Relaxed crystal structures

Ba2S3 (Immm), relaxed in PBE:
{"group": "Immm", "cell": {"a": 4.504, "b": 8.292, "c": 8.341}, "sites": [["Ba", "4i", 0, 0, 0.2509], ["S", "2b", 0, 0.5, 0.5], ["S", "4g", 0, 0.3704, 0]]}

Ba2OTe2 (Immm), relaxed in PBE:
{"group": "Immm", "cell": {"a": 3.948, "b": 9.679, "c": 8.825}, "sites": [["Ba", "4i", 0, 0, 0.1966], ["O", "2b", 0, 0.5, 0.5], ["Te", "4g", 0, 0.3506, 0]]}

K2NiO2 (Immm), relaxed in PBE:
{"group": "Immm", "cell": {"a": 2.956, "b": 5.995, "c": 8.646}, "sites": [["K", "4i", 0, 0, 0.3245], ["Ni", "2b", 0, 0.5, 0.5], ["O", "4g", 0, 0.2061, 0]]}

Cs2PdO2 (Immm), relaxed in PBE:
{"group": "Immm", "cell": {"a": 3.35, "b": 6.428, "c": 9.772}, "sites": [["Cs", "4i", 0, 0, 0.3209], ["Pd", "2b", 0, 0.5, 0.5], ["O", "4g", 0, 0.2028, 0]]}

Na2PdO2 (Immm), relaxed in PBE:
{"group": "Immm", "cell": {"a": 3.041, "b": 5.723, "c": 7.721}, "sites": [["Na", "4i", 0, 0, 0.3282], ["Pd", "2b", 0, 0.5, 0.5], ["O", "4g", 0, 0.2409, 0]]}

Rb2PtO2 (Immm), relaxed in PBE:
{"group": "Immm", "cell": {"a": 3.278, "b": 6.249, "c": 9.268}, "sites": [["Rb", "4i", 0, 0, 0.3232], ["Pt", "2b", 0, 0.5, 0.5], ["O", "4g", 0, 0.2078, 0]]}
